Relaxed structures: P63/mmc Hf3Al3C5(0001) on Pnma TiSi(110)

11 cells of Hf3Al3C5(0001) on 3 of TiSi(110), with [5-4-10] along [1-11]; the film is strained by +4.2% and +2.2% in the plane and −1.7% along its normal. The learned potential PET-MAD placed the film on the substrate, for up to three pairs of terminations. DFT then relaxed up to 6 Å on each side of the interface, with the rest of the substrate held and the rest of the film rigid, and the same atoms of each slab alone.

The interface (33 Al, 55 C, 33 Hf, 48 Si and 48 Ti atoms), relaxed in r2SCAN+rVV10:
217
Lattice="4.9881 7.4433 0 -9.9762 7.4433 0 0 0 38.4" pbc="T T F"
Si -5.536 4.837 6.642
Si -0.548 4.837 6.642
Ti -3.042 5.649 6.571
Ti 1.946 5.649 6.571
Si -5.536 12.28 6.642
Ti -3.042 13.092 6.571
Si -8.194 8.117 6.866
Si -3.206 8.117 6.866
Si 1.782 8.117 6.866
Ti -5.611 7.326 7.52
Ti -0.623 7.326 7.52
Ti 4.365 7.326 7.52
Ti 0.637 2.788 7.947
Ti -4.351 10.232 7.947
Ti 0.637 10.232 7.947
Si -1.806 2.088 8.117
Si -6.794 9.532 8.117
Si -1.806 9.532 8.117
Si -4.306 5.229 8.63
Si 0.682 5.229 8.63
Si -4.306 12.672 8.63
Ti -1.872 4.489 9.004
Ti -6.86 11.932 9.004
Ti -1.872 11.932 9.004
Ti -8.126 7.371 9.449
Ti -3.138 7.371 9.449
Ti 1.85 7.371 9.449
Si -5.734 6.614 9.912
Si -0.746 6.614 9.912
Si 4.242 6.614 9.912
Si -8.173 9.805 10.145
Si -3.185 9.805 10.145
Si 1.804 9.805 10.145
Ti -0.634 1.622 10.55
Ti -5.622 9.065 10.55
Ti -0.634 9.065 10.55
Ti -4.353 4.475 11.056
Ti 0.636 4.475 11.056
Ti -4.353 11.918 11.056
Si -1.774 3.738 11.453
Si -6.762 11.181 11.453
Si -1.774 11.181 11.453
Si -9.254 6.939 11.723
Si -4.266 6.939 11.723
Si 0.722 6.939 11.723
Ti -6.843 6.191 12.14
Ti -1.855 6.191 12.14
Ti 3.133 6.191 12.14
Ti -8.121 9.07 12.61
Ti -3.133 9.07 12.61
Ti 1.855 9.07 12.61
Si -0.713 0.864 13.03
Si -5.712 8.313 13.025
Si -0.713 8.321 13.012
Si -3.213 4.106 13.294
Si 1.771 4.093 13.312
Si -3.213 11.546 13.303
Ti -0.637 3.335 13.726
Ti -5.621 10.795 13.702
Ti -0.636 10.8 13.716
Ti -4.363 6.209 14.208
Ti 0.631 6.204 14.218
Ti -4.368 13.636 14.213
Si -6.802 5.491 14.621
Si -1.794 5.465 14.622
Si 3.174 5.462 14.634
Si 0.735 1.196 14.898
Si -4.248 8.676 14.851
Si 0.722 8.671 14.864
Ti -6.832 7.931 15.348
Ti -1.85 7.936 15.279
Ti 3.123 7.908 15.32
Ti -3.092 3.342 15.705
Ti 1.892 3.327 15.749
Ti -3.089 10.806 15.735
Si -5.634 10.064 16.126
Si -0.698 2.562 16.163
Si -0.682 10.081 16.162
Si -3.218 5.748 16.581
Si -3.195 13.236 16.626
Si 1.781 5.71 16.654
Ti -5.626 5.131 16.826
Ti -5.619 12.482 16.848
Ti -0.672 5.002 16.863
Ti -4.336 8.005 17.268
Ti 0.674 7.983 17.301
Ti -9.316 7.998 17.419
Si -1.728 7.11 17.74
Si 3.232 7.122 17.832
Si -6.737 7.24 17.942
Si 0.665 3.124 18.003
Si -4.275 3.274 17.967
Si -4.168 10.55 18.024
Ti -2.033 2.123 18.284
Ti -1.84 9.494 18.29
Ti -6.732 9.876 18.326
Al -4.898 5.22 19.95
Al -5.779 12.085 19.934
Al -1.617 4.091 20.008
Al 1.023 5.95 20.009
Al -8.028 6.627 20.091
Al -5.234 8.524 20.064
Al 0.62 9.224 20.054
Al 1.358 2.509 20.24
Al -2.151 7.258 20.155
Al 3.827 7.86 20.17
Al -2.746 10.831 20.231
C -2.342 2.116 20.636
C -6.564 10.145 20.582
C -0.696 10.867 20.807
C -2.94 5.487 20.854
C 2.96 6.127 20.887
C -6.063 6.786 20.943
C -0.149 7.478 20.907
C -9.246 8.125 20.92
C -3.324 8.87 20.868
C -3.873 12.328 20.895
C 0.279 4.181 20.955
Hf -3.657 3.709 22.293
Hf 2.201 4.403 22.328
Hf -0.912 5.718 22.339
Hf -4.112 7.032 22.334
Hf 1.775 7.707 22.347
Hf -7.278 8.37 22.335
Hf -1.382 9.11 22.312
Hf -0.509 2.354 22.352
Hf -4.57 10.446 22.355
Hf -1.821 12.513 22.351
Hf -5.019 13.798 22.351
C 1.478 2.547 23.546
C -5.322 8.643 23.546
C 0.582 9.323 23.532
C -5.781 12 23.549
C -1.713 3.898 23.551
C -4.853 5.239 23.552
C 1.039 5.938 23.571
C -8.036 6.611 23.572
C -2.145 7.287 23.569
C 3.734 7.969 23.562
C -2.617 10.667 23.553
Hf -2.459 2.105 24.896
Hf 0.267 4.131 24.919
Hf -2.899 5.481 24.901
Hf 2.987 6.165 24.921
Hf -6.073 6.838 24.923
Hf -0.19 7.518 24.909
Hf -9.256 8.192 24.907
Hf -3.351 8.861 24.903
Hf -6.542 10.219 24.892
Hf -0.63 10.896 24.901
Hf -3.804 12.243 24.916
C -0.483 2.331 26.222
C -3.658 3.684 26.222
C 2.237 4.361 26.222
C -0.937 5.714 26.222
C -4.111 7.067 26.222
C 1.784 7.744 26.222
C -7.285 8.421 26.222
C -1.391 9.098 26.222
C -4.565 10.451 26.222
C -1.844 12.481 26.222
C -5.018 13.834 26.222
Hf 1.48 2.552 27.49
Hf -1.694 3.905 27.49
Hf -4.868 5.258 27.49
Hf 1.027 5.935 27.49
Hf -8.042 6.612 27.49
Hf -2.147 7.288 27.49
Hf 3.748 7.965 27.49
Hf -5.322 8.642 27.49
Hf 0.573 9.318 27.49
Hf -2.601 10.672 27.49
Hf -5.775 12.025 27.49
C -2.45 2.113 28.858
C 0.271 4.143 28.858
C -2.904 5.496 28.858
C 2.991 6.173 28.858
C -6.078 6.849 28.858
C -0.183 7.526 28.858
C -9.252 8.203 28.858
C -3.357 8.879 28.858
C -6.531 10.232 28.858
C -0.636 10.909 28.858
C -3.811 12.263 28.858
Al -0.484 2.341 29.745
Al -3.658 3.694 29.745
Al 2.237 4.371 29.745
Al -0.937 5.724 29.745
Al -4.111 7.077 29.745
Al 1.783 7.754 29.745
Al -7.286 8.431 29.745
Al -1.391 9.107 29.745
Al -4.565 10.461 29.745
Al -1.844 12.491 29.745
Al -5.018 13.844 29.745
C -0.49 2.334 31.705
C -3.664 3.687 31.705
C 2.231 4.364 31.705
C -0.944 5.717 31.705
C -4.118 7.071 31.705
C 1.777 7.747 31.705
C -7.292 8.424 31.705
C -1.397 9.101 31.705
C -4.571 10.454 31.705
C -1.85 12.484 31.705
C -5.025 13.837 31.705
Al -2.454 2.123 31.884
Al 0.267 4.153 31.884
Al -2.908 5.506 31.884
Al 2.988 6.183 31.884
Al -6.082 6.859 31.884
Al -0.187 7.536 31.884
Al -9.256 8.213 31.884
Al -3.361 8.889 31.884
Al -6.535 10.243 31.884
Al -0.64 10.919 31.884
Al -3.814 12.273 31.884

The strained slab of P63/mmc Hf3Al3C5(0001) alone (33 Al, 55 C and 33 Hf atoms), relaxed in r2SCAN+rVV10:
121
Lattice="4.9881 7.4433 0 -9.9762 7.4433 0 0 0 25.6" pbc="T T F"
Al 1.488 2.5 6.944
Al -1.686 3.854 6.944
Al -4.86 5.207 6.944
Al 1.034 5.883 6.944
Al -8.035 6.56 6.944
Al -2.14 7.237 6.944
Al 3.755 7.913 6.944
Al -5.314 8.59 6.944
Al 0.581 9.267 6.944
Al -2.593 10.62 6.944
Al -5.767 11.974 6.944
C -2.442 2.042 7.441
C 0.279 4.072 7.441
C -2.895 5.426 7.441
C 2.999 6.102 7.441
C -6.07 6.779 7.441
C -0.175 7.456 7.441
C -9.244 8.132 7.441
C -3.349 8.809 7.441
C -6.523 10.162 7.441
C -0.629 10.839 7.441
C -3.802 12.192 7.441
Hf -0.478 2.295 9.127
Hf -3.652 3.648 9.126
Hf 2.242 4.325 9.127
Hf -0.932 5.678 9.126
Hf -4.106 7.031 9.127
Hf 1.789 7.708 9.127
Hf -7.28 8.385 9.126
Hf -1.385 9.062 9.127
Hf -4.56 10.415 9.126
Hf -1.839 12.445 9.126
Hf -5.013 13.798 9.126
C 1.486 2.511 10.268
C -1.688 3.864 10.268
C -4.862 5.217 10.268
C 1.033 5.894 10.268
C -8.037 6.571 10.268
C -2.141 7.247 10.268
C 3.754 7.924 10.268
C -5.316 8.601 10.268
C 0.579 9.277 10.268
C -2.595 10.631 10.268
C -5.769 11.984 10.268
Hf -2.444 2.061 11.641
Hf 0.277 4.091 11.641
Hf -2.897 5.445 11.641
Hf 2.998 6.121 11.641
Hf -6.072 6.798 11.641
Hf -0.176 7.474 11.641
Hf -9.246 8.151 11.641
Hf -3.351 8.828 11.641
Hf -6.525 10.181 11.641
Hf -0.63 10.858 11.641
Hf -3.804 12.211 11.641
C -0.476 2.292 12.949
C -3.65 3.646 12.949
C 2.245 4.322 12.949
C -0.93 5.676 12.949
C -4.104 7.029 12.949
C 1.791 7.706 12.949
C -7.278 8.382 12.949
C -1.383 9.059 12.949
C -4.557 10.412 12.949
C -1.837 12.442 12.949
C -5.011 13.796 12.949
Hf 1.488 2.513 14.217
Hf -1.686 3.867 14.217
Hf -4.861 5.22 14.217
Hf 1.034 5.897 14.217
Hf -8.035 6.573 14.217
Hf -2.14 7.25 14.217
Hf 3.755 7.927 14.217
Hf -5.314 8.603 14.217
Hf 0.581 9.28 14.217
Hf -2.593 10.633 14.217
Hf -5.768 11.986 14.217
C -2.443 2.074 15.585
C 0.278 4.104 15.585
C -2.896 5.457 15.585
C 2.999 6.134 15.585
C -6.07 6.811 15.585
C -0.175 7.487 15.585
C -9.245 8.164 15.585
C -3.35 8.841 15.585
C -6.524 10.194 15.585
C -0.629 10.871 15.585
C -3.803 12.224 15.585
Al -0.476 2.302 16.472
Al -3.651 3.655 16.472
Al 2.244 4.332 16.472
Al -0.93 5.685 16.472
Al -4.104 7.039 16.472
Al 1.791 7.715 16.472
Al -7.278 8.392 16.472
Al -1.383 9.069 16.472
Al -4.557 10.422 16.472
Al -1.837 12.452 16.472
Al -5.011 13.805 16.472
C -0.483 2.295 18.431
C -3.657 3.649 18.431
C 2.238 4.325 18.431
C -0.936 5.679 18.431
C -4.11 7.032 18.431
C 1.785 7.709 18.431
C -7.285 8.385 18.431
C -1.39 9.062 18.431
C -4.564 10.415 18.431
C -1.843 12.445 18.431
C -5.017 13.799 18.431
Al -2.447 2.084 18.611
Al 0.274 4.114 18.611
Al -2.9 5.467 18.611
Al 2.995 6.144 18.611
Al -6.074 6.821 18.611
Al -0.179 7.497 18.611
Al -9.248 8.174 18.611
Al -3.353 8.851 18.611
Al -6.528 10.204 18.611
Al -0.633 10.881 18.611
Al -3.807 12.234 18.611

The interface (33 Al, 55 C, 33 Hf, 48 Si and 48 Ti atoms), relaxed in r2SCAN+rVV10:
217
Lattice="4.9881 7.4433 0 -9.9762 7.4433 0 0 0 40.32" pbc="T T F"
Si -8.141 8.054 7.303
Si -3.152 8.054 7.303
Si 1.836 8.054 7.303
Ti -5.627 7.457 7.92
Ti -0.639 7.457 7.92
Ti 4.349 7.457 7.92
Ti 0.602 2.746 8.42
Ti -4.386 10.189 8.42
Ti 0.602 10.189 8.42
Si -1.855 2.145 8.503
Si -6.843 9.588 8.503
Si -1.855 9.588 8.503
Si -4.355 5.261 8.774
Si 0.633 5.261 8.774
Si -4.355 12.705 8.774
Ti -1.896 4.509 9.432
Ti -6.884 11.953 9.432
Ti -1.896 11.953 9.432
Ti -8.123 7.362 9.831
Ti -3.135 7.362 9.831
Ti 1.853 7.362 9.831
Si -5.708 6.593 10.25
Si -0.72 6.593 10.25
Si 4.268 6.593 10.25
Si -3.172 2.371 10.554
Si -8.161 9.814 10.554
Si -3.172 9.814 10.554
Ti -0.628 1.622 10.928
Ti -5.616 9.065 10.928
Ti -0.628 9.065 10.928
Ti -4.343 4.509 11.37
Ti 0.645 4.509 11.37
Ti -4.343 11.952 11.37
Si -1.756 3.751 11.836
Si -6.744 11.195 11.836
Si -1.756 11.195 11.836
Si -9.251 6.955 12.102
Si -4.263 6.955 12.102
Si 0.725 6.955 12.102
Ti -6.847 6.202 12.523
Ti -1.859 6.202 12.523
Ti 3.129 6.202 12.523
Ti -8.121 9.07 12.975
Ti -3.133 9.07 12.975
Ti 1.855 9.07 12.975
Si -0.722 0.879 13.392
Si -5.71 8.322 13.392
Si -0.722 8.322 13.392
Si -3.216 4.101 13.671
Si 1.772 4.101 13.671
Si -3.216 11.544 13.671
Ti -0.639 3.353 14.088
Ti -5.627 10.796 14.088
Ti -0.639 10.796 14.088
Ti -4.353 13.682 14.532
Ti -4.339 6.232 14.561
Ti 0.639 6.228 14.56
Si -6.769 5.503 14.916
Si -1.787 5.497 14.932
Si 3.208 5.501 14.923
Si 0.755 1.26 15.241
Si -4.243 8.696 15.277
Si 0.74 8.684 15.28
Ti -6.798 7.953 15.732
Ti 3.172 7.956 15.712
Ti -1.819 7.92 15.781
Ti -3.079 3.377 16.158
Ti 1.91 3.386 16.182
Ti -3.1 10.845 16.184
Si -0.641 2.635 16.542
Si -0.692 10.038 16.585
Si -5.638 10.053 16.622
Si 1.879 5.896 16.821
Si -3.175 13.359 16.773
Si -3.129 5.845 16.853
Ti -5.555 5.087 17.025
Ti -0.548 5.119 17.039
Ti -5.567 12.605 17.062
Ti -4.355 7.862 17.722
Ti -9.292 8.024 17.689
Ti 0.676 7.903 17.771
Si -6.766 7.103 18.358
Si 3.234 7.24 18.353
Si -1.833 7.222 18.486
Si 0.7 10.378 18.52
Si 0.672 3.011 18.575
Si -4.192 10.164 18.649
Ti -1.859 2.34 18.704
Ti -6.874 9.609 18.861
Ti -1.734 9.836 18.952
Ti -3.215 12.483 19.033
Ti 1.981 5.091 19.218
Ti -3.128 4.987 19.286
Si -5.651 11.784 19.34
Si -5.686 4.861 19.4
Si -0.503 5.26 19.423
Al -1.112 1.224 21.18
Al 1.538 3.282 21.22
Al 1.037 6.722 21.206
Al -7.928 7.348 21.168
Al -2.062 7.923 21.205
Al -5.159 9.398 21.187
Al 0.752 10.066 21.16
Al -4.758 6.05 21.337
Al -2.489 11.314 21.318
Al -1.532 4.558 21.445
Al -5.647 12.824 21.403
C -7.154 9.161 21.806
C -1.255 9.751 21.839
C -3.513 4.439 21.939
C 2.281 5.134 21.901
C -6.751 5.764 22.041
C -4.003 7.822 22.004
C 1.893 8.492 21.98
C -4.876 14.598 21.99
C -0.361 3.004 22.091
C -0.844 6.466 22.153
C -4.439 11.142 22.15
Hf 0.792 1.466 23.47
Hf -2.332 2.78 23.526
Hf -5.506 4.185 23.497
Hf 0.393 4.87 23.525
Hf -2.76 6.22 23.52
Hf 3.063 6.912 23.482
Hf -5.982 7.543 23.483
Hf -0.087 8.23 23.475
Hf -3.299 9.569 23.51
Hf -6.394 10.934 23.488
Hf -3.681 12.954 23.516
C -1.134 1.233 24.708
C 1.603 3.268 24.705
C -1.583 4.622 24.721
C -4.766 5.975 24.698
C 1.145 6.666 24.717
C -7.931 7.341 24.709
C -2.043 8.019 24.724
C -5.228 9.352 24.71
C 0.673 10.049 24.693
C -2.475 11.383 24.71
C -5.679 12.749 24.693
Hf -7.183 9.131 26.044
Hf -0.371 3.044 26.076
Hf -3.549 4.396 26.065
Hf 2.355 5.072 26.059
Hf -6.725 5.748 26.071
Hf -0.822 6.431 26.082
Hf -4.011 7.777 26.069
Hf 1.886 8.452 26.073
Hf -1.285 9.812 26.052
Hf -4.457 11.159 26.081
Hf -4.913 14.545 26.061
C 0.831 1.458 27.378
C -2.343 2.811 27.378
C -5.517 4.164 27.378
C 0.378 4.841 27.378
C -2.796 6.194 27.378
C 3.099 6.871 27.378
C -5.971 7.547 27.378
C -0.076 8.224 27.378
C -3.25 9.577 27.378
C -6.424 10.931 27.378
C -3.703 12.961 27.378
Hf -1.133 1.236 28.646
Hf 1.588 3.267 28.646
Hf -1.586 4.62 28.646
Hf -4.76 5.973 28.646
Hf 1.135 6.65 28.646
Hf -7.935 7.326 28.646
Hf -2.04 8.003 28.646
Hf -5.214 9.357 28.646
Hf 0.681 10.033 28.646
Hf -2.493 11.386 28.646
Hf -5.667 12.74 28.646
C -0.376 3.029 30.014
C -3.551 4.382 30.014
C 2.344 5.059 30.014
C -6.725 5.736 30.014
C -0.83 6.412 30.014
C -4.004 7.766 30.014
C 1.891 8.442 30.014
C -7.178 9.119 30.014
C -1.283 9.796 30.014
C -4.457 11.149 30.014
C -4.911 14.532 30.014
Al 0.832 1.448 30.901
Al -2.343 2.801 30.901
Al -5.517 4.154 30.901
Al 0.378 4.831 30.901
Al -2.796 6.184 30.901
Al 3.099 6.861 30.901
Al -5.97 7.538 30.901
Al -0.075 8.214 30.901
Al -3.25 9.568 30.901
Al -6.424 10.921 30.901
Al -3.703 12.951 30.901
C 0.838 1.454 32.86
C -2.336 2.808 32.86
C -5.511 4.161 32.86
C 0.384 4.838 32.86
C -2.79 6.191 32.86
C 3.105 6.868 32.86
C -5.964 7.544 32.86
C -0.069 8.221 32.86
C -3.243 9.574 32.86
C -6.418 10.928 32.86
C -3.697 12.958 32.86
Al -0.372 3.019 33.04
Al -3.547 4.372 33.04
Al 2.348 5.049 33.04
Al -6.721 5.726 33.04
Al -0.826 6.402 33.04
Al -4 7.756 33.04
Al 1.895 8.432 33.04
Al -7.174 9.109 33.04
Al -1.279 9.786 33.04
Al -4.454 11.139 33.04
Al -4.907 14.522 33.04

The interface (33 Al, 55 C, 33 Hf, 48 Si and 48 Ti atoms), relaxed in r2SCAN+rVV10:
217
Lattice="4.9881 7.4433 0 -9.9762 7.4433 0 0 0 38.4" pbc="T T F"
Si -8.141 8.054 6.566
Si -3.152 8.054 6.566
Si 1.836 8.054 6.566
Ti -5.627 7.457 7.183
Ti -0.639 7.457 7.183
Ti 4.349 7.457 7.183
Ti 0.602 2.746 7.684
Ti -4.386 10.189 7.684
Ti 0.602 10.189 7.684
Si -1.855 2.145 7.767
Si -6.843 9.588 7.767
Si -1.855 9.588 7.767
Si -4.355 5.261 8.037
Si 0.633 5.261 8.037
Si -4.355 12.705 8.037
Ti -1.896 4.509 8.695
Ti -6.884 11.953 8.695
Ti -1.896 11.953 8.695
Ti -8.123 7.362 9.094
Ti -3.135 7.362 9.094
Ti 1.853 7.362 9.094
Si -5.708 6.593 9.514
Si -0.72 6.593 9.514
Si 4.268 6.593 9.514
Si -3.172 2.371 9.818
Si -8.161 9.814 9.818
Si -3.172 9.814 9.818
Ti -0.628 1.622 10.192
Ti -5.616 9.065 10.192
Ti -0.628 9.065 10.192
Ti -4.343 4.509 10.633
Ti 0.645 4.509 10.633
Ti -4.343 11.952 10.633
Si -1.756 3.751 11.1
Si -6.744 11.195 11.1
Si -1.756 11.195 11.1
Si -9.251 6.955 11.366
Si -4.263 6.955 11.366
Si 0.725 6.955 11.366
Ti -6.847 6.202 11.787
Ti -1.859 6.202 11.787
Ti 3.129 6.202 11.787
Ti -8.121 9.07 12.238
Ti -3.133 9.07 12.238
Ti 1.855 9.07 12.238
Si -0.722 0.879 12.655
Si -5.71 8.322 12.655
Si -0.722 8.322 12.655
Si -3.216 4.101 12.934
Si 1.772 4.101 12.934
Si -3.216 11.544 12.934
Ti -0.639 3.353 13.352
Ti -5.627 10.796 13.352
Ti -0.639 10.796 13.352
Ti -4.354 6.241 13.822
Ti 0.633 6.215 13.827
Ti -4.354 13.669 13.802
Si -6.75 5.479 14.227
Si -1.791 5.484 14.221
Si 3.222 5.479 14.238
Si 0.724 1.249 14.519
Si -4.272 8.716 14.514
Si 0.719 8.683 14.523
Ti 3.144 7.941 14.943
Ti -6.827 7.957 14.942
Ti -1.865 7.928 14.966
Ti -3.133 3.395 15.371
Ti 1.88 3.391 15.385
Ti -3.139 10.841 15.416
Si -0.736 2.624 15.82
Si -0.715 10.048 15.84
Si -5.692 10.076 15.857
Si -3.192 13.343 16.032
Si -3.264 5.86 16.089
Si 1.805 5.871 16.095
Ti -0.627 5.103 16.414
Ti -5.646 5.097 16.54
Ti -5.622 12.52 16.529
Ti -9.328 7.94 16.97
Ti 0.569 7.908 16.995
Ti -4.366 8.019 16.982
Si -1.877 7.176 17.5
Si -6.809 7.276 17.499
Si 3.084 7.429 17.493
Si 0.739 2.979 17.607
Si 0.814 10.301 17.668
Si -4.349 10.481 17.805
Ti -1.964 9.596 18.108
Ti -6.881 9.765 18.139
Ti -1.678 2.546 18.285
Ti -2.994 12.598 18.397
Ti 1.715 5.071 18.531
Ti -3.361 5.148 18.566
Si -0.881 5.269 18.832
Si -5.405 13.611 18.771
Si -0.68 11.569 18.907
Al -2.845 7.514 20.121
Al 0.806 2.696 20.16
Al -0.061 9.388 20.197
Al 2.981 8.013 20.305
C -1.204 2.408 20.398
C -1.692 5.822 20.446
Al -8.677 6.919 20.426
C -2.038 9.265 20.395
Al -3.357 10.758 20.359
C -4.494 3.944 20.457
C 1.554 4.556 20.531
C -7.898 8.691 20.482
Al -5.925 8.7 20.483
C -5.293 10.538 20.54
C -2.593 12.667 20.491
C 4.273 6.517 20.576
C -4.702 7.209 20.57
C 1.089 7.915 20.591
Al -2.441 3.938 20.768
Al 0.364 6.163 20.835
Al -6.43 12.084 20.788
Al -5.622 5.579 20.917
Al -2.057 9.231 22.415
Al -1.113 2.372 22.451
Al -4.47 3.786 22.515
Al 1.502 4.425 22.529
Al -1.718 5.901 22.5
Al 4.281 6.581 22.534
Al -4.683 7.309 22.54
Al 1.108 7.997 22.536
Al -7.961 8.646 22.471
Al -5.227 10.512 22.524
Al -2.672 12.615 22.508
C -2.441 4.006 22.984
C -5.613 5.438 23.103
C 0.293 6.075 23.073
C -6.475 12.156 23.124
C -8.742 6.8 23.209
C -3.296 10.796 23.22
C 0.764 2.687 23.271
C -2.802 7.458 23.283
C 3.063 8.111 23.262
C -6.006 8.775 23.273
C -0.158 9.48 23.27
Hf 0.034 0.925 24.739
Hf -0.413 4.277 24.729
Hf 2.304 6.345 24.723
Hf -6.784 7.02 24.7
Hf -0.909 7.704 24.723
Hf -4.043 9.042 24.749
Hf 1.836 9.705 24.736
Hf -7.222 10.373 24.738
Hf -1.363 11.047 24.73
Hf -4.513 12.414 24.745
Hf -3.617 5.673 24.75
C -1.189 2.49 25.921
C -4.363 3.843 25.921
C 1.532 4.52 25.921
C -1.642 5.873 25.921
C 4.253 6.55 25.921
C -4.817 7.226 25.921
C 1.078 7.903 25.921
C -7.991 8.58 25.921
C -2.096 9.256 25.921
C -5.27 10.61 25.921
C -2.549 12.64 25.921
Hf 0.776 2.716 27.258
Hf -2.398 4.069 27.258
Hf -5.573 5.422 27.258
Hf 0.322 6.099 27.258
Hf -8.747 6.776 27.258
Hf -2.852 7.452 27.258
Hf 3.043 8.129 27.258
Hf -6.026 8.806 27.258
Hf -0.131 9.482 27.258
Hf -3.305 10.836 27.258
Hf -6.48 12.189 27.258
C 0.021 0.914 28.61
C -0.432 4.297 28.61
C -3.607 5.65 28.61
C 2.288 6.327 28.61
C -6.781 7.004 28.61
C -0.886 7.68 28.61
C -4.06 9.034 28.61
C 1.835 9.71 28.61
C -7.234 10.387 28.61
C -1.339 11.063 28.61
C -4.514 12.417 28.61
Hf -1.189 2.485 29.756
Hf -4.364 3.838 29.756
Hf 1.531 4.515 29.756
Hf -1.643 5.868 29.756
Hf 4.252 6.545 29.756
Hf -4.817 7.221 29.756
Hf 1.078 7.898 29.756
Hf -7.991 8.575 29.756
Hf -2.096 9.252 29.756
Hf -5.271 10.605 29.756
Hf -2.55 12.635 29.756
C 0.775 2.734 31.506
C -2.399 4.087 31.506
C -5.573 5.441 31.506
C 0.322 6.117 31.506
C -8.747 6.794 31.506
C -2.852 7.471 31.506
C 3.043 8.147 31.506
C -6.027 8.824 31.506
C -0.132 9.501 31.506
C -3.306 10.854 31.506
C -6.48 12.207 31.506
Al 0.019 0.921 31.901
Al -0.435 4.304 31.901
Al -3.609 5.657 31.901
Al 2.286 6.334 31.901
Al -6.783 7.011 31.901
Al -0.888 7.687 31.901
Al -4.062 9.04 31.901
Al 1.833 9.717 31.901
Al -7.237 10.394 31.901
Al -1.342 11.07 31.901
Al -4.516 12.424 31.901

The strained slab of P63/mmc Hf3Al3C5(0001) alone (33 Al, 55 C and 33 Hf atoms), relaxed in r2SCAN+rVV10:
121
Lattice="4.9881 7.4433 0 -9.9762 7.4433 0 0 0 25.6" pbc="T T F"
Al 0.764 2.674 6.977
Al -2.411 4.027 6.977
Al -5.585 5.381 6.977
Al 0.311 6.057 6.977
Al -8.759 6.734 6.977
Al -2.863 7.41 6.977
Al 3.031 8.088 6.977
Al -6.038 8.764 6.977
Al -0.143 9.441 6.977
Al -3.317 10.794 6.977
Al -6.491 12.147 6.977
C -1.199 2.465 7.151
C -4.374 3.818 7.151
C 1.522 4.494 7.151
C -1.652 5.846 7.151
C 4.242 6.524 7.151
C -4.826 7.201 7.151
C 1.068 7.878 7.151
C -8.001 8.554 7.151
C -2.106 9.23 7.151
C -5.28 10.584 7.151
C -2.56 12.615 7.151
Al -1.199 2.455 9.11
Al -4.374 3.808 9.11
Al 1.521 4.485 9.11
Al -1.653 5.838 9.11
Al 4.242 6.515 9.11
Al -4.827 7.192 9.11
Al 1.068 7.868 9.11
Al -8.001 8.545 9.11
Al -2.106 9.222 9.11
Al -5.28 10.575 9.11
Al -2.56 12.605 9.11
C 0.764 2.686 9.998
C -2.41 4.039 9.998
C -5.585 5.393 9.998
C 0.311 6.069 9.998
C -8.759 6.746 9.998
C -2.864 7.423 9.998
C 3.031 8.099 9.998
C -6.038 8.776 9.998
C -0.143 9.453 9.998
C -3.317 10.806 9.998
C -6.491 12.159 9.998
Hf 0.014 0.894 11.374
Hf -0.44 4.277 11.374
Hf -3.614 5.63 11.374
Hf 2.281 6.307 11.374
Hf -6.788 6.984 11.374
Hf -0.893 7.66 11.374
Hf -4.067 9.014 11.374
Hf 1.828 9.69 11.374
Hf -7.242 10.367 11.374
Hf -1.347 11.044 11.374
Hf -4.521 12.397 11.374
C -1.199 2.467 12.639
C -4.373 3.82 12.639
C 1.522 4.497 12.639
C -1.652 5.85 12.639
C 4.243 6.527 12.639
C -4.827 7.204 12.639
C 1.068 7.88 12.639
C -8.001 8.557 12.639
C -2.106 9.234 12.639
C -5.28 10.587 12.639
C -2.559 12.617 12.639
Hf 0.766 2.693 13.977
Hf -2.409 4.046 13.977
Hf -5.583 5.4 13.977
Hf 0.312 6.076 13.977
Hf -8.757 6.753 13.977
Hf -2.862 7.43 13.977
Hf 3.033 8.106 13.977
Hf -6.036 8.783 13.977
Hf -0.141 9.46 13.977
Hf -3.315 10.813 13.977
Hf -6.49 12.166 13.977
C 0.011 0.891 15.329
C -0.442 4.274 15.329
C -3.617 5.627 15.329
C 2.278 6.304 15.329
C -6.791 6.981 15.329
C -0.896 7.657 15.329
C -4.07 9.011 15.329
C 1.825 9.687 15.329
C -7.244 10.364 15.329
C -1.349 11.041 15.329
C -4.524 12.394 15.329
Hf -1.199 2.462 16.475
Hf -4.374 3.815 16.475
Hf 1.521 4.492 16.475
Hf -1.653 5.845 16.475
Hf 4.242 6.522 16.475
Hf -4.827 7.199 16.475
Hf 1.068 7.875 16.475
Hf -8.001 8.552 16.475
Hf -2.106 9.229 16.475
Hf -5.281 10.582 16.475
Hf -2.56 12.612 16.475
C 0.765 2.711 18.224
C -2.409 4.064 18.224
C -5.583 5.418 18.224
C 0.312 6.095 18.224
C -8.758 6.771 18.224
C -2.862 7.448 18.224
C 3.033 8.125 18.224
C -6.037 8.801 18.224
C -0.142 9.478 18.224
C -3.316 10.831 18.224
C -6.49 12.184 18.224
Al 0.009 0.898 18.619
Al -0.445 4.281 18.619
Al -3.619 5.634 18.619
Al 2.276 6.311 18.619
Al -6.793 6.988 18.619
Al -0.898 7.664 18.619
Al -4.073 9.018 18.619
Al 1.823 9.694 18.619
Al -7.247 10.371 18.619
Al -1.352 11.048 18.619
Al -4.526 12.401 18.619
